Relaxed structures from a DFT study of a regular Si-O bond near the interface of monoclinic HfO2(001) on amorphous SiO2

They can include metastable forms and reference structures, such as a clean host or a free molecule. Learned potentials proposed many of the starting structures, and made any amorphous part.

A reaction's end (H2Hf50O179Si39), relaxed in r2SCAN:
270
Lattice="11.4649 0 0 0.1224 11.5557 0 0 0 26.6217" pbc="T T T"
O 0.509 4.079 0.036
O 10.47 1.829 0.08
O 2.864 8.645 0.063
O 7.913 8.845 0.091
O 3.431 11.316 0.088
O 1.177 6.719 0.196
O 6.103 4.165 0.284
O 2.748 2.294 0.491
O 9.615 5.289 0.519
O 0.568 9.296 0.496
O 7.439 0.258 0.588
O 5.449 7.018 0.717
Hf 5.665 11.409 0.655
Hf 3.54 6.78 0.893
Hf 9.966 9.021 0.954
Hf 0.75 2.234 1.21
Hf 7.715 4.504 1.219
Hf 9.095 0.804 1.389
Hf 4.686 3.194 1.375
Hf 2.379 10.092 1.542
Hf 0.103 5.584 1.573
O 3.567 4.911 1.723
Hf 6.791 8.008 1.665
O 1.162 0.315 1.762
O 8.274 2.703 1.79
O 5.808 9.743 1.865
O 10.599 7.358 1.978
O 5.436 1.447 2.352
O 7.71 6.177 2.437
O 10.094 10.701 2.373
O 0.877 3.774 2.529
O 3.254 8.347 2.547
O 10.78 1.752 2.726
O 8.581 8.684 2.697
O 6.257 4.029 2.805
O 1.617 6.273 2.835
O 3.805 10.964 2.794
O 3.508 2.864 3.215
O 10.289 5.125 3.216
O 8.102 0.575 3.259
O 1.208 9.741 3.259
O 5.859 7.6 3.479
Hf 0.176 0.009 3.644
Hf 7.103 2.306 3.676
Hf 2.587 4.635 3.687
Hf 9.459 6.985 3.691
Hf 4.8 9.363 3.748
Hf 3.93 1.064 4.023
Hf 10.824 3.366 4.141
Hf 1.74 7.943 4.123
Hf 8.624 10.319 4.082
Hf 6.281 5.701 4.154
O 1.892 0.8 4.4
O 4.281 5.422 4.447
O 6.608 10.064 4.442
O 8.817 3.038 4.499
O 11.188 7.582 4.551
O 5.826 1.337 5.038
O 10.505 10.572 5.032
O 1.276 3.656 5.086
O 8.181 5.956 5.088
O 3.61 8.271 5.151
O 11.11 1.494 5.338
O 8.905 8.423 5.335
O 6.56 3.802 5.375
O 2.033 6.101 5.418
O 4.335 10.742 5.363
O 3.55 2.047 5.891
O 10.46 4.411 5.932
O 1.33 9.001 5.92
O 8.232 11.345 5.901
O 5.912 6.605 6.032
Hf 1.551 1.75 6.284
Hf 8.44 4.061 6.335
Hf 10.807 8.662 6.315
Hf 6.234 11.004 6.301
Hf 3.893 6.375 6.376
Hf 9.836 0.471 6.714
Hf 5.266 2.766 6.714
Hf 0.743 5.07 6.763
Hf 7.65 7.387 6.755
Hf 3.072 9.674 6.753
O 4.271 4.525 7.086
O 6.67 9.173 7.074
O 2.092 11.466 7.051
O 8.932 2.283 7.168
O 11.313 6.889 7.21
O 10.826 10.322 7.639
O 6.162 1.067 7.703
O 1.599 3.363 7.699
O 8.532 5.676 7.728
O 3.96 7.978 7.757
O 0.042 1.313 7.964
O 6.958 3.632 7.985
O 9.321 8.221 7.964
O 4.734 10.567 7.975
O 2.404 5.929 8.07
O 8.736 0.13 8.497
O 4.217 2.448 8.519
O 1.968 9.324 8.541
O 11.08 4.713 8.57
O 6.637 7.102 8.622
Hf 5.651 8.88 8.948
Hf 1.06 11.155 8.892
Hf 7.791 1.899 8.973
Hf 3.262 4.211 8.975
Hf 10.215 6.543 8.995
Hf 9.36 9.884 9.304
Hf 4.671 0.647 9.373
Hf 0.04 2.911 9.357
Hf 7.082 5.252 9.362
Hf 2.471 7.581 9.453
O 2.65 0.303 9.696
O 5.035 5 9.69
O 7.377 9.568 9.724
O 9.53 2.448 9.908
O 0.511 7.042 9.953
O 11.263 10.128 10.203
O 1.856 3.288 10.309
O 6.483 0.981 10.412
O 8.945 5.494 10.364
O 4.381 7.862 10.367
O 0.4 1.032 10.578
O 7.249 3.449 10.585
O 9.68 8.001 10.591
O 5.131 10.289 10.584
O 2.792 5.62 10.722
O 4.106 1.866 11.023
O 8.982 10.997 11.034
O 11.074 3.971 11.216
O 2.094 8.764 11.195
O 6.707 6.261 11.292
Hf 4.758 5.961 11.51
Hf 2.258 1.245 11.58
Hf 9.047 3.546 11.655
Hf 0.118 8.262 11.689
Hf 7.1 10.458 11.683
Hf 10.715 11.522 11.846
Hf 1.307 4.687 11.908
Hf 5.755 2.538 11.966
Hf 8.49 7.022 12.004
Hf 3.891 9.419 11.956
O 3.066 11.129 12.271
O 4.939 4.261 12.435
O 7.606 8.699 12.35
O 1.384 6.779 12.673
O 11.001 9.82 12.729
O 9.702 1.694 12.813
O 2.181 3.035 12.894
O 10.416 6.993 12.915
O 7.541 2.721 13.014
O 8.936 5.026 13.043
O 3.927 7.38 13.004
O 7.684 0.05 13.226
O 0.739 0.664 13.152
O 5.494 10.166 13.196
O 5.213 1.238 13.374
O 11.418 4.784 13.647
Si 8.309 1.441 13.687
Si 2.593 6.79 13.74
O 2.744 5.184 13.964
Si 10.014 5.781 14.072
Si 5.345 11.434 14.228
O 1.621 9.864 14.31
Si 2.634 3.607 14.361
H 0.192 4.251 14.432
Si 0.888 11.336 14.482
O 8.722 6.869 14.582
O 3.982 3.036 14.982
O 3.977 11.081 15.017
O 10.847 11.118 15.078
O 2.278 7.484 15.158
O 8.261 1.612 15.32
O 1.407 3.438 15.419
O 6.206 0.052 15.509
Si 1.63 8.884 15.616
O 1.611 0.494 15.713
O 10.313 5.263 15.657
H 1.304 2.555 15.805
O 9.012 9.245 15.751
Si 8.52 7.705 15.947
O 0.093 8.76 16.083
Si 10.416 9.935 16.108
Si 6.963 1.25 16.263
Si 3.019 11.178 16.28
Si 4.652 3.392 16.422
O 6.979 7.701 16.398
O 6.057 2.604 16.474
O 4.701 5.015 16.532
O 2.517 9.682 16.716
Si 10.397 5.812 17.18
O 9.331 7.035 17.2
O 0.411 6.397 17.5
O 4.734 7.554 17.542
O 3.553 0.331 17.558
O 3.593 2.938 17.562
O 10.374 10.598 17.56
O 7.3 0.688 17.749
Si 6.229 8.186 17.742
Si 4.356 5.987 17.799
O 6.458 9.772 17.867
O 2.821 5.894 18.241
Si 3.184 1.647 18.431
O 10.131 4.711 18.374
Si 7.121 10.976 18.732
O 1.6 1.61 18.754
Si 1.382 6.337 18.791
O 5.294 5.413 18.988
O 6.777 7.565 19.148
Si 10.158 10.64 19.15
O 8.555 10.616 19.427
O 1.48 7.758 19.541
O 10.789 0.412 19.675
O 4.09 1.67 19.747
Si 10.856 4.413 19.827
O 0.771 5.263 19.837
O 10.883 9.376 19.859
O 6.004 11.259 19.868
Si 0.512 1.464 19.963
Si 6.271 6.258 19.954
O 11.228 2.875 20.089
O 7.528 5.351 20.348
Si 0.858 8.922 20.454
O 1.932 10.149 20.464
Si 4.947 0.704 20.717
O 9.924 4.829 21.086
O 1.348 1.014 21.296
O 5.426 6.639 21.296
O 6.016 1.615 21.51
Si 8.423 4.973 21.637
Si 2.323 11.215 21.642
O 3.934 11.495 21.623
O 5.262 4.069 21.943
O 0.645 8.461 22.001
O 7.817 3.568 22.243
Si 6.323 2.925 22.388
Si 5.034 5.591 22.466
O 8.33 6.193 22.722
O 3.544 5.739 23.018
O 1.801 10.557 23.05
Si 0.785 9.3 23.381
O 5.994 5.802 23.753
O 6.059 2.417 23.911
O 10.804 9.807 23.882
Si 7.367 6.587 23.986
O 10.116 0.682 24.297
O 1.683 4.696 24.343
O 7.062 8.143 24.251
O 11.235 2.968 24.396
O 8.291 10.359 24.448
Si 3.21 5.16 24.507
O 3.51 1.407 24.576
O 1.314 8.353 24.577
O 10.666 5.476 24.742
Si 9.817 10.733 24.756
Si 4.787 2.408 24.887
O 4.124 3.869 24.888
Si 0.31 4.351 25.048
Si 11.074 1.592 25.183
O 8.092 6.004 25.322
Si 7.258 9.406 25.269
O 1.104 1.038 25.648
O 3.461 6.227 25.639
O 5.936 10.216 25.678
Si 9.648 6.198 25.767
Si 2.733 1.078 25.966
O 10.106 7.71 25.981
Si 1.363 8.203 26.18
O 5.186 1.826 26.366
O 9.973 10.739 26.374

A reaction's end (H2Hf50O179Si39), relaxed in r2SCAN:
270
Lattice="11.4649 0 0 0.1224 11.5557 0 0 0 26.6217" pbc="T T T"
O 0.516 4.083 0.05
O 10.485 1.83 0.094
O 2.87 8.652 0.077
O 7.923 8.837 0.097
O 3.446 11.326 0.091
O 1.175 6.732 0.198
O 6.139 4.173 0.301
O 2.77 2.303 0.513
O 9.62 5.304 0.511
O 0.578 9.309 0.509
O 7.447 0.252 0.614
Hf 5.673 11.407 0.679
O 5.449 7.016 0.751
Hf 3.538 6.786 0.929
Hf 9.981 9.022 0.966
Hf 0.769 2.238 1.22
Hf 7.747 4.499 1.24
Hf 9.113 0.796 1.399
Hf 4.716 3.201 1.392
Hf 2.397 10.101 1.549
Hf 0.119 5.59 1.578
O 3.59 4.907 1.737
Hf 6.81 8 1.674
O 1.181 0.319 1.772
O 8.297 2.695 1.803
O 5.834 9.736 1.879
O 10.618 7.36 1.992
O 5.463 1.451 2.369
O 10.12 10.698 2.39
O 0.903 3.779 2.54
O 7.735 6.176 2.456
O 3.278 8.357 2.559
O 10.803 1.755 2.737
O 8.602 8.682 2.713
O 6.284 4.029 2.821
O 1.653 6.282 2.823
O 3.84 10.974 2.786
O 3.542 2.87 3.241
O 10.311 5.124 3.22
O 8.134 0.573 3.28
O 1.235 9.746 3.272
O 5.889 7.601 3.5
Hf 0.201 0.012 3.655
Hf 7.131 2.304 3.688
Hf 2.61 4.636 3.696
Hf 9.484 6.984 3.706
Hf 4.827 9.364 3.751
Hf 3.961 1.063 4.034
Hf 1.763 7.944 4.13
Hf 8.654 10.315 4.096
Hf 10.853 3.365 4.152
Hf 6.309 5.701 4.169
O 1.924 0.801 4.407
O 6.637 10.068 4.444
O 8.845 3.047 4.503
O 4.309 5.427 4.453
O 11.216 7.571 4.566
O 5.856 1.332 5.047
O 10.537 10.569 5.047
O 1.306 3.65 5.097
O 8.212 5.951 5.106
O 3.637 8.266 5.156
O 11.138 1.489 5.342
O 6.588 3.795 5.385
O 2.055 6.097 5.415
O 8.939 8.415 5.361
O 4.359 10.739 5.359
O 3.587 2.031 5.922
O 10.49 4.407 5.946
O 1.357 8.991 5.929
O 8.263 11.325 5.92
O 5.946 6.59 6.057
Hf 1.582 1.747 6.29
Hf 8.471 4.061 6.344
Hf 10.841 8.643 6.343
Hf 6.262 10.996 6.301
Hf 3.919 6.376 6.375
Hf 9.878 0.445 6.718
Hf 5.306 2.764 6.725
Hf 0.768 5.073 6.78
Hf 7.687 7.381 6.774
Hf 3.099 9.67 6.754
O 8.957 2.261 7.148
O 4.301 4.519 7.086
O 6.683 9.154 7.063
O 2.123 11.459 7.056
O 11.335 6.882 7.242
O 6.196 1.061 7.695
O 1.641 3.359 7.71
O 10.863 10.3 7.656
O 8.573 5.674 7.75
O 3.994 7.976 7.76
O 0.079 1.299 7.958
O 7.006 3.638 7.987
O 9.351 8.209 8.015
O 4.761 10.564 7.963
O 2.436 5.936 8.057
O 8.795 0.113 8.512
O 2.001 9.32 8.54
O 4.292 2.469 8.577
O 11.131 4.708 8.589
O 6.694 7.109 8.655
Hf 7.846 1.884 8.942
Hf 5.674 8.871 8.939
Hf 1.092 11.144 8.901
Hf 3.32 4.233 8.971
Hf 10.24 6.529 9.06
Hf 9.392 9.863 9.339
Hf 4.689 0.631 9.362
Hf 0.11 2.894 9.35
Hf 7.143 5.258 9.378
Hf 2.501 7.576 9.457
O 2.68 0.31 9.703
O 5.099 5.04 9.682
O 7.39 9.615 9.683
O 9.579 2.435 9.88
O 0.549 7.032 9.972
O 11.288 10.131 10.22
O 1.962 3.234 10.307
O 6.53 0.959 10.372
O 8.995 5.407 10.386
O 4.42 7.852 10.368
O 0.438 1.027 10.581
O 7.276 3.407 10.564
O 5.131 10.291 10.563
O 2.864 5.628 10.684
O 9.719 7.956 10.693
O 4.202 1.726 11.122
O 8.995 10.995 11.081
O 11.151 3.916 11.182
O 2.112 8.792 11.169
O 6.776 6.231 11.368
Hf 4.812 5.962 11.518
Hf 2.285 1.242 11.614
Hf 9.12 3.575 11.601
Hf 7.08 10.516 11.611
Hf 0.133 8.253 11.719
Hf 5.882 2.516 11.89
Hf 1.402 4.644 11.869
Hf 3.888 9.418 11.94
Hf 10.749 11.524 11.851
O 4.998 4.179 12.319
Hf 8.441 7.066 12.286
O 7.583 8.781 12.297
O 3.059 11.12 12.315
O 1.453 6.804 12.626
O 10.997 9.817 12.737
O 9.652 1.657 12.803
O 2.246 3.006 12.944
O 3.976 7.45 12.989
O 7.401 0.298 13.123
O 7.541 2.869 13.066
O 9.209 4.915 13.094
O 10.476 7.024 13.109
O 0.732 0.657 13.159
O 5.5 10.246 13.154
O 5.049 1.324 13.628
O 0.318 4.704 13.553
Si 8.262 1.537 13.679
Si 2.647 6.812 13.706
O 2.953 5.223 13.862
Si 10.474 5.556 13.896
H 4.563 1.981 14.209
O 8.148 6.976 14.307
O 1.622 9.84 14.296
Si 5.37 11.357 14.317
Si 2.555 3.715 14.393
Si 0.899 11.324 14.493
O 3.927 3.076 15.006
O 2.281 7.458 15.137
O 4.048 10.915 15.123
O 10.859 11.105 15.099
O 8.246 1.614 15.32
H 0.654 3.975 15.444
O 6.268 0.01 15.546
O 10.435 5.345 15.522
O 8.975 9.2 15.502
O 1.534 3.62 15.625
Si 1.594 8.848 15.591
O 1.67 0.45 15.682
Si 8.281 7.729 15.703
O 11.509 8.702 15.992
Si 10.349 9.853 16.012
Si 6.966 1.256 16.291
Si 3.002 11.109 16.317
O 6.017 2.595 16.418
O 6.818 7.879 16.351
Si 4.626 3.422 16.456
O 4.682 5.04 16.561
O 2.434 9.634 16.742
O 9.115 6.975 16.914
Si 10.295 5.887 17.053
O 0.232 6.553 17.517
O 10.181 10.398 17.506
O 3.526 0.306 17.579
O 3.606 2.937 17.593
O 4.628 7.601 17.555
Si 6.12 8.255 17.74
O 7.257 0.73 17.795
Si 4.245 6.035 17.791
O 6.33 9.838 17.923
O 2.68 5.933 18.106
O 10.031 4.739 18.212
Si 3.13 1.641 18.417
O 1.545 1.612 18.698
Si 1.267 6.358 18.741
Si 7.049 11.012 18.779
O 5.112 5.482 19.042
O 6.697 7.58 19.11
Si 10.071 10.57 19.096
O 8.481 10.611 19.45
O 10.741 0.358 19.508
O 1.418 7.718 19.589
Si 10.743 4.391 19.668
O 0.681 5.202 19.708
O 4 1.683 19.759
Si 0.413 1.447 19.853
O 11.073 2.838 19.921
Si 6.169 6.301 19.946
O 10.808 9.341 19.858
O 5.951 11.31 19.925
O 7.415 5.36 20.298
Si 0.785 8.904 20.466
O 1.851 10.137 20.455
Si 4.851 0.737 20.746
O 9.831 4.83 20.935
O 1.209 1.012 21.221
O 5.394 6.703 21.323
O 5.899 1.653 21.553
Si 8.358 4.983 21.554
Si 2.21 11.238 21.61
O 3.821 11.523 21.625
O 5.229 4.123 21.968
O 0.582 8.463 22.019
O 7.777 3.579 22.183
Si 6.28 2.964 22.394
Si 5.018 5.646 22.491
O 8.307 6.2 22.651
O 1.698 10.6 23.031
O 3.536 5.785 23.062
Si 0.734 9.312 23.391
O 5.999 5.848 23.762
O 6.08 2.469 23.931
Si 7.391 6.611 23.947
O 10.75 9.783 23.912
O 7.105 8.171 24.231
O 10.14 0.682 24.311
O 11.232 2.978 24.41
O 1.708 4.673 24.365
Si 3.22 5.175 24.541
O 8.268 10.414 24.485
O 3.534 1.437 24.592
O 1.315 8.39 24.585
O 10.704 5.498 24.746
Si 9.803 10.749 24.781
Si 4.812 2.435 24.912
O 4.15 3.897 24.927
Si 0.325 4.354 25.06
Si 11.089 1.601 25.197
O 8.133 6.021 25.267
Si 7.261 9.413 25.282
O 1.125 1.063 25.662
O 3.456 6.242 25.674
O 5.93 10.202 25.706
Si 9.67 6.213 25.758
Si 2.756 1.096 25.978
O 10.126 7.723 25.992
Si 1.37 8.217 26.186
O 5.21 1.836 26.384
O 9.972 10.752 26.399

A reaction's end (H2Hf50O179Si39), relaxed in r2SCAN:
270
Lattice="11.4649 0 0 0.1224 11.5557 0 0 0 26.6217" pbc="T T T"
O 0.531 4.08 0.048
O 10.489 1.834 0.099
O 2.877 8.644 0.085
O 7.935 8.84 0.113
O 3.446 11.319 0.087
O 1.172 6.732 0.201
O 6.141 4.164 0.299
O 2.774 2.294 0.51
O 9.644 5.294 0.535
O 0.585 9.309 0.508
O 7.448 0.253 0.62
Hf 5.673 11.404 0.686
O 5.458 7.013 0.752
Hf 3.547 6.782 0.943
Hf 9.992 9.018 0.974
Hf 0.775 2.234 1.219
Hf 7.751 4.495 1.235
Hf 9.119 0.789 1.399
Hf 4.719 3.194 1.385
Hf 2.403 10.098 1.546
Hf 0.132 5.584 1.581
O 3.604 4.902 1.747
Hf 6.821 7.99 1.678
O 1.186 0.314 1.771
O 8.303 2.69 1.802
O 5.851 9.729 1.888
O 10.63 7.356 2.001
O 5.47 1.449 2.363
O 10.127 10.692 2.396
O 0.911 3.773 2.541
O 7.746 6.166 2.461
O 3.288 8.355 2.563
O 10.81 1.75 2.738
O 8.613 8.672 2.723
O 6.292 4.025 2.821
O 1.672 6.275 2.823
O 3.855 10.97 2.774
O 3.542 2.858 3.231
O 10.329 5.12 3.235
O 8.14 0.562 3.284
O 1.246 9.739 3.272
O 5.887 7.583 3.497
Hf 0.211 0.006 3.652
Hf 7.141 2.298 3.685
Hf 2.617 4.623 3.698
Hf 9.494 6.973 3.71
Hf 4.834 9.353 3.746
Hf 3.972 1.057 4.027
Hf 1.772 7.935 4.128
Hf 8.666 10.305 4.096
Hf 10.858 3.356 4.154
Hf 6.317 5.69 4.172
O 1.935 0.793 4.405
O 8.853 3.044 4.503
O 4.319 5.395 4.474
O 6.652 10.036 4.454
O 11.226 7.561 4.564
O 5.865 1.318 5.034
O 10.548 10.553 5.045
O 1.309 3.639 5.101
O 8.221 5.931 5.116
O 3.648 8.251 5.158
O 11.148 1.472 5.338
O 4.37 10.728 5.347
O 6.599 3.784 5.386
O 2.062 6.081 5.419
O 8.947 8.39 5.374
O 3.594 2.046 5.906
O 1.363 8.972 5.923
O 8.279 11.3 5.929
O 10.498 4.382 5.964
O 5.956 6.59 6.056
Hf 1.59 1.739 6.285
Hf 8.478 4.058 6.348
Hf 10.85 8.621 6.343
Hf 6.278 10.963 6.296
Hf 3.927 6.358 6.379
Hf 9.904 0.419 6.71
Hf 5.317 2.751 6.716
Hf 3.107 9.655 6.743
Hf 0.773 5.064 6.789
Hf 7.701 7.348 6.788
O 2.134 11.446 7.037
O 8.967 2.237 7.129
O 4.364 4.534 7.14
O 6.711 9.123 7.097
O 11.316 6.857 7.235
O 10.882 10.278 7.645
O 6.212 1.05 7.658
O 1.653 3.353 7.714
O 8.576 5.654 7.77
O 4.005 7.957 7.768
O 4.78 10.523 7.932
O 0.099 1.294 7.952
O 7.016 3.629 7.997
O 2.446 5.919 8.048
O 9.35 8.196 8.033
O 8.829 0.086 8.525
O 4.28 2.434 8.543
O 2.01 9.302 8.514
O 11.155 4.71 8.628
O 6.668 7.037 8.688
Hf 7.911 1.875 8.905
Hf 5.667 8.809 8.943
Hf 1.088 11.117 8.877
Hf 3.323 4.21 8.98
Hf 10.23 6.517 9.071
Hf 4.705 0.599 9.285
Hf 0.162 2.896 9.375
Hf 7.1 5.208 9.437
Hf 9.383 9.832 9.358
Hf 2.497 7.556 9.457
O 2.706 0.26 9.663
O 7.393 9.544 9.72
O 9.637 2.445 9.869
O 5.093 4.893 9.866
O 0.53 7.102 9.923
O 11.265 10.127 10.207
O 6.592 0.84 10.255
O 2.023 3.18 10.311
O 8.963 5.384 10.403
O 4.432 7.734 10.396
O 0.46 0.994 10.55
O 7.33 3.294 10.54
O 5.134 10.232 10.513
O 2.829 5.6 10.651
O 9.688 7.925 10.726
O 4.317 1.62 11.074
O 2.114 8.831 11.118
O 8.973 10.952 11.143
O 11.254 3.874 11.27
Hf 2.316 1.209 11.53
O 6.713 6.112 11.527
Hf 9.211 3.625 11.594
Hf 4.709 5.916 11.643
Hf 7.06 10.462 11.601
Hf 0.118 8.251 11.711
Hf 6.13 2.194 11.8
Hf 10.757 11.534 11.836
Hf 3.861 9.46 11.905
Hf 1.553 4.591 12.04
O 3.021 11.136 12.345
Hf 8.41 7.031 12.375
O 7.516 8.757 12.365
O 5.005 3.852 12.503
O 1.46 6.865 12.585
O 11.018 9.836 12.718
O 9.643 1.654 12.796
O 7.211 0.665 12.88
O 2.533 2.888 12.855
O 4.008 7.703 13.009
O 7.61 3.069 13.055
O 9.349 4.941 13.087
O 5.459 10.502 13.088
O 0.703 0.67 13.153
O 10.488 7.071 13.158
O 3.282 5.384 13.295
O 4.776 1.587 13.607
Si 3.992 3.094 13.556
Si 2.715 6.881 13.605
Si 8.254 1.7 13.65
O 0.468 4.766 13.69
Si 10.577 5.593 13.939
Si 5.035 0.041 14.245
O 1.609 9.835 14.277
O 8.087 6.941 14.356
Si 0.841 11.297 14.467
O 3.863 3.48 15.076
O 2.298 7.413 15.08
O 3.925 11.023 15.079
O 10.797 11.05 15.057
O 8.213 1.659 15.273
O 6.138 0.243 15.395
H 0.702 3.737 15.485
O 10.369 5.428 15.53
Si 1.601 8.805 15.546
O 8.948 9.147 15.524
O 1.535 0.434 15.72
Si 8.239 7.685 15.764
O 11.511 8.653 15.937
Si 10.342 9.793 15.994
Si 6.896 1.387 16.235
H 0.898 2.476 16.33
Si 2.914 11.127 16.319
O 6.019 2.754 16.402
O 0.724 3.42 16.396
O 6.774 7.86 16.404
Si 4.618 3.588 16.489
O 4.784 5.173 16.74
O 2.427 9.613 16.701
O 9.06 6.954 16.985
Si 10.264 5.873 17.082
O 0.183 6.571 17.548
O 10.226 10.34 17.493
O 3.455 0.333 17.565
O 3.601 2.977 17.568
O 7.198 0.791 17.707
O 4.586 7.716 17.656
Si 6.098 8.319 17.781
Si 4.223 6.149 17.914
O 6.332 9.907 17.863
O 2.65 5.989 18.126
O 9.979 4.75 18.254
Si 3.114 1.693 18.395
O 1.533 1.675 18.691
Si 7.037 11.086 18.719
Si 1.224 6.367 18.759
Si 10.072 10.591 19.068
O 5.021 5.646 19.228
O 6.677 7.697 19.179
O 10.756 0.376 19.448
O 8.476 10.698 19.377
O 1.36 7.728 19.609
O 3.986 1.72 19.735
Si 10.721 4.397 19.683
O 0.664 5.199 19.724
Si 0.402 1.474 19.841
O 10.762 9.38 19.901
O 5.951 11.371 19.881
O 11.039 2.844 19.957
Si 6.17 6.427 20.045
O 7.414 5.457 20.332
Si 0.745 8.92 20.48
O 1.826 10.14 20.452
Si 4.835 0.77 20.716
O 9.823 4.848 20.962
O 1.197 1.018 21.205
O 5.862 1.691 21.542
O 5.474 6.812 21.47
Si 8.351 5.01 21.57
Si 2.2 11.247 21.593
O 3.811 11.535 21.585
O 5.23 4.181 21.974
O 0.561 8.478 22.036
O 7.761 3.592 22.161
Si 6.261 2.996 22.383
Si 5.038 5.688 22.551
O 8.308 6.184 22.715
O 1.703 10.614 23.026
O 3.545 5.818 23.092
Si 0.742 9.327 23.4
O 5.999 5.815 23.85
O 6.067 2.489 23.919
O 10.765 9.796 23.944
Si 7.387 6.592 24.004
O 10.125 0.69 24.323
O 7.103 8.155 24.265
O 11.239 2.976 24.41
O 1.698 4.691 24.356
O 8.271 10.404 24.496
O 3.532 1.429 24.585
Si 3.213 5.178 24.553
O 1.332 8.399 24.587
O 10.693 5.489 24.757
Si 9.802 10.754 24.796
Si 4.806 2.433 24.905
O 4.126 3.888 24.939
Si 0.326 4.354 25.06
Si 11.089 1.602 25.199
O 8.128 6.014 25.334
Si 7.265 9.408 25.297
O 1.123 1.058 25.664
O 3.45 6.231 25.698
O 5.933 10.195 25.719
Si 9.678 6.207 25.783
Si 2.756 1.089 25.973
O 10.132 7.718 26.003
Si 1.378 8.215 26.186
O 5.212 1.829 26.375
O 9.97 10.76 26.415
